Relaxed structures: Si/Si0.875Sn0.125 on Si0.6875Ge0.3125(001)

Each layer is strained to the substrate's lattice, and an alloy is one quasirandom cell.

Bulk Si0.875Sn0.125, strained in its (001) plane (28 Si and 4 Sn atoms), relaxed in r2SCAN+rVV10:
32
Lattice="7.7782 0 0 0 7.7782 0 0 0 11.2318" pbc="T T T"
Si 0.022 0.005 0.702
Si 0.041 3.897 0.723
Si 3.869 7.696 0.834
Si 3.855 3.977 0.855
Si 1.908 3.902 2.132
Si 5.874 3.924 2.109
Si 5.873 7.74 2.108
Si 1.907 7.761 2.136
Si 5.95 1.942 3.413
Si 1.83 1.959 3.39
Si 1.924 5.808 3.509
Si 5.855 5.831 3.537
Si 0.038 1.962 4.855
Sn 3.858 1.957 4.865
Si 0.022 5.812 4.878
Si 3.867 5.8 4.892
Si 0.133 7.769 6.156
Si 0.028 3.897 6.26
Si 3.74 7.662 6.293
Si 3.875 3.979 6.396
Sn 5.867 0.064 7.617
Si 5.88 3.842 7.624
Si 1.91 3.923 7.726
Si 1.891 7.735 7.717
Si 1.835 1.942 9.018
Si 5.961 2.07 9.11
Si 1.914 5.83 9.162
Sn 5.834 5.735 9.277
Si 0.031 1.97 10.54
Sn 3.876 1.963 10.542
Si 0.132 5.828 10.658
Si 3.738 5.824 10.675

A superlattice of the two layers (91 Si and 5 Sn atoms), relaxed in r2SCAN:
96
Lattice="7.7782 0 0 0 7.7782 0 0 0 32.9862" pbc="T T T"
Si 7.763 0.006 0.631
Si 7.767 3.89 0.621
Si 3.894 4.016 0.712
Si 3.898 7.658 0.722
Si 1.923 3.911 2.005
Si 5.85 3.916 2.02
Si 1.922 7.76 2.008
Si 5.851 7.755 2.03
Si 1.947 1.947 3.34
Si 5.828 1.948 3.348
Si 1.912 5.835 3.381
Si 5.863 5.833 3.398
Si 0 1.946 4.699
Si 3.886 1.946 4.703
Si 3.884 5.834 4.706
Si 0.002 5.833 4.76
Si 0.001 0.013 6.075
Si 3.887 0.001 6.058
Si 0.001 3.877 6.076
Si 3.887 3.889 6.059
Si 1.947 0.004 7.417
Si 5.83 0.004 7.416
Si 1.947 3.884 7.417
Si 5.83 3.884 7.416
Si 1.948 1.944 8.769
Si 5.831 1.944 8.77
Si 1.945 5.832 8.764
Si 5.834 5.832 8.765
Si 0.002 1.944 10.117
Si 3.888 1.944 10.116
Si 0.002 5.831 10.117
Si 3.888 5.831 10.117
Si 3.887 0.002 11.462
Si 0.003 3.886 11.471
Si 3.888 3.883 11.466
Si 0.004 7.777 11.467
Si 1.95 0 12.821
Si 5.831 0.002 12.805
Si 1.95 3.882 12.824
Si 5.831 3.881 12.815
Si 5.823 5.836 14.144
Si 1.946 1.939 14.185
Si 5.836 1.935 14.17
Si 1.958 5.831 14.166
Si 3.899 1.935 15.532
Si 7.773 1.935 15.535
Si 3.903 5.834 15.527
Si 7.768 5.834 15.471
Si 7.762 3.92 16.836
Si 3.911 3.886 16.875
Si 7.774 7.736 16.858
Si 3.901 7.772 16.897
Si 1.929 3.915 18.159
Si 5.856 3.902 18.244
Si 1.93 7.739 18.217
Si 5.856 7.752 18.249
Si 1.829 1.968 19.444
Si 5.956 1.938 19.558
Si 1.958 5.792 19.592
Si 5.828 5.825 19.65
Si 0.063 1.963 20.96
Sn 3.838 1.961 20.966
Si 0.031 5.805 20.954
Si 3.864 5.794 21.021
Si 0.145 7.76 22.253
Si 0.037 3.901 22.363
Si 3.736 7.667 22.405
Si 3.872 3.972 22.516
Sn 5.874 0.065 23.724
Si 5.886 3.842 23.736
Si 1.909 3.925 23.842
Si 1.891 7.733 23.832
Si 1.833 1.943 25.131
Si 5.964 2.073 25.229
Si 1.915 5.83 25.279
Sn 5.833 5.733 25.401
Si 0.037 1.977 26.66
Sn 3.871 1.97 26.663
Si 0.141 5.826 26.784
Si 3.729 5.821 26.804
Si 0.026 0.012 28.049
Si 0.057 3.897 28.093
Si 3.833 3.978 28.23
Si 3.86 7.7 28.187
Si 5.875 3.934 29.447
Si 5.874 7.743 29.441
Si 1.899 0 29.5
Si 1.9 3.9 29.556
Si 5.946 1.948 30.731
Si 1.826 1.936 30.824
Si 5.865 5.84 30.871
Si 1.91 5.851 30.902
Sn 3.911 1.943 32.246
Si 7.752 1.943 32.235
Si 3.894 5.843 32.229
Si 7.769 5.842 32.271
